Relaxed structures: PbO2

Biaxial strain was applied to PbO2 in the (001) plane. Positive strain is tensile. The atoms and the rest of the lattice relaxed, so that the only stress is the imposed one.

PbO2 (Pa-3), relaxed in r2SCAN (VASP):
{"group": "Pa-3", "cell": {"a": 5.377}, "sites": [["O", "8c", 0.1631, 0.6631, 0.8369], ["Pb", "4a", 0, 0, 0]]}

PbO2 (Pa-3), relaxed in AM05 (Quantum ESPRESSO):
{"group": "Pa-3", "cell": {"a": 5.383}, "sites": [["O", "8c", 0.1641, 0.6641, 0.8359], ["Pb", "4a", 0, 0, 0]]}

PbO2 (Pa-3), relaxed in mBEEF (VASP):
{"group": "Pa-3", "cell": {"a": 5.384}, "sites": [["O", "8c", 0.1625, 0.6625, 0.8375], ["Pb", "4a", 0, 0, 0]]}

PbO2 (Pa-3), relaxed in WC (SIESTA):
{"group": "Pa-3", "cell": {"a": 5.445}, "sites": [["O", "8c", 0.1673, 0.6673, 0.8327], ["Pb", "4a", 0, 0, 0]]}

PbO2 (Pa-3), -1% biaxial strain in the (001) plane, relaxed in r2SCAN (VASP):
{"group": "Pbca", "cell": {"a": 5.324, "b": 5.324, "c": 5.436}, "sites": [["O", "8c", 0.1618, 0.6629, 0.8371], ["Pb", "4a", 0, 0, 0]]}

PbO2 (Pa-3), -1% biaxial strain in the (001) plane, relaxed in PBEsol (VASP):
{"group": "Pbca", "cell": {"a": 5.325, "b": 5.325, "c": 5.439}, "sites": [["O", "8c", 0.1625, 0.6635, 0.8362], ["Pb", "4a", 0, 0, 0]]}

PbO2 (Pa-3), -1% biaxial strain in the (001) plane, relaxed in mBEEF (VASP):
{"group": "Pbca", "cell": {"a": 5.33, "b": 5.33, "c": 5.446}, "sites": [["O", "8c", 0.1614, 0.6627, 0.8381], ["Pb", "4a", 0, 0, 0]]}

PbO2 (Pa-3), -1% biaxial strain in the (001) plane, relaxed in WC (SIESTA):
{"group": "Pbca", "cell": {"a": 5.391, "b": 5.391, "c": 5.506}, "sites": [["O", "8c", 0.1652, 0.6661, 0.8333], ["Pb", "4a", 0, 0, 0]]}

PbO2 (Pa-3), -0.5% biaxial strain in the (001) plane, relaxed in r2SCAN (VASP):
{"group": "Pbca", "cell": {"a": 5.351, "b": 5.351, "c": 5.407}, "sites": [["O", "8c", 0.1625, 0.6631, 0.837], ["Pb", "4a", 0, 0, 0]]}

PbO2 (Pa-3), -0.5% biaxial strain in the (001) plane, relaxed in PBEsol (VASP):
{"group": "Pbca", "cell": {"a": 5.352, "b": 5.352, "c": 5.409}, "sites": [["O", "8c", 0.1633, 0.6638, 0.8361], ["Pb", "4a", 0, 0, 0]]}

PbO2 (Pa-3), -0.5% biaxial strain in the (001) plane, relaxed in mBEEF (VASP):
{"group": "Pbca", "cell": {"a": 5.357, "b": 5.357, "c": 5.415}, "sites": [["O", "8c", 0.1621, 0.6627, 0.8378], ["Pb", "4a", 0, 0, 0]]}

PbO2 (Pa-3), -0.5% biaxial strain in the (001) plane, relaxed in WC (SIESTA):
{"group": "Pbca", "cell": {"a": 5.418, "b": 5.418, "c": 5.476}, "sites": [["O", "8c", 0.1668, 0.6672, 0.8325], ["Pb", "4a", 0, 0, 0]]}

PbO2 (Pa-3), +0.5% biaxial strain in the (001) plane, relaxed in r2SCAN (VASP):
{"group": "Pbca", "cell": {"a": 5.348, "b": 5.404, "c": 5.404}, "sites": [["O", "8c", 0.1632, 0.6636, 0.837], ["Pb", "4a", 0, 0, 0]]}

PbO2 (Pa-3), +0.5% biaxial strain in the (001) plane, relaxed in PBEsol (VASP):
{"group": "Pbca", "cell": {"a": 5.349, "b": 5.406, "c": 5.406}, "sites": [["O", "8c", 0.1639, 0.6645, 0.836], ["Pb", "4a", 0, 0, 0]]}

PbO2 (Pa-3), +0.5% biaxial strain in the (001) plane, relaxed in mBEEF (VASP):
{"group": "Pbca", "cell": {"a": 5.354, "b": 5.411, "c": 5.411}, "sites": [["O", "8c", 0.1628, 0.6629, 0.8378], ["Pb", "4a", 0, 0, 0]]}

PbO2 (Pa-3), +0.5% biaxial strain in the (001) plane, relaxed in WC (SIESTA):
{"group": "Pbca", "cell": {"a": 5.417, "b": 5.473, "c": 5.473}, "sites": [["O", "8c", 0.1683, 0.6689, 0.8316], ["Pb", "4a", 0, 0, 0]]}

PbO2 (Pa-3), +1% biaxial strain in the (001) plane, relaxed in r2SCAN (VASP):
{"group": "Pbca", "cell": {"a": 5.32, "b": 5.431, "c": 5.431}, "sites": [["O", "8c", 0.1632, 0.664, 0.8372], ["Pb", "4a", 0, 0, 0]]}

PbO2 (Pa-3), +1% biaxial strain in the (001) plane, relaxed in PBEsol (VASP):
{"group": "Pbca", "cell": {"a": 5.32, "b": 5.433, "c": 5.433}, "sites": [["O", "8c", 0.1639, 0.6648, 0.8362], ["Pb", "4a", 0, 0, 0]]}

PbO2 (Pa-3), +1% biaxial strain in the (001) plane, relaxed in AM05 (Quantum ESPRESSO):
{"group": "Pbca", "cell": {"a": 5.325, "b": 5.437, "c": 5.437}, "sites": [["O", "8c", 0.1643, 0.665, 0.8361], ["Pb", "4a", 0, 0, 0]]}

PbO2 (Pa-3), +1% biaxial strain in the (001) plane, relaxed in mBEEF (VASP):
{"group": "Pbca", "cell": {"a": 5.324, "b": 5.438, "c": 5.438}, "sites": [["O", "8c", 0.1631, 0.6632, 0.8382], ["Pb", "4a", 0, 0, 0]]}

PbO2 (Pa-3), +1% biaxial strain in the (001) plane, relaxed in WC (SIESTA):
{"group": "Pbca", "cell": {"a": 5.388, "b": 5.5, "c": 5.5}, "sites": [["O", "8c", 0.1679, 0.669, 0.8318], ["Pb", "4a", 0, 0, 0]]}

PbO2 (Pa-3), +1% biaxial strain in the (001) plane, other dimensions held, relaxed in r2SCAN (VASP):
{"group": "Pbca", "cell": {"a": 5.377, "b": 5.431, "c": 5.431}, "sites": [["O", "8c", 0.1638, 0.664, 0.8366], ["Pb", "4a", 0, 0, 0]]}

PbO2 (Pa-3), +1% biaxial strain in the (001) plane, other dimensions held, relaxed in PBEsol (VASP):
{"group": "Pbca", "cell": {"a": 5.379, "b": 5.433, "c": 5.433}, "sites": [["O", "8c", 0.1648, 0.6651, 0.8354], ["Pb", "4a", 0, 0, 0]]}

PbO2 (Pa-3), +1% biaxial strain in the (001) plane, other dimensions held, relaxed in mBEEF (VASP):
{"group": "Pbca", "cell": {"a": 5.384, "b": 5.438, "c": 5.438}, "sites": [["O", "8c", 0.1634, 0.6634, 0.8373], ["Pb", "4a", 0, 0, 0]]}

PbO2 (Pa-3), +1% biaxial strain in the (001) plane, other dimensions held, relaxed in WC (SIESTA):
{"group": "Pbca", "cell": {"a": 5.445, "b": 5.5, "c": 5.5}, "sites": [["O", "8c", 0.1695, 0.6701, 0.8303], ["Pb", "4a", 0, 0, 0]]}
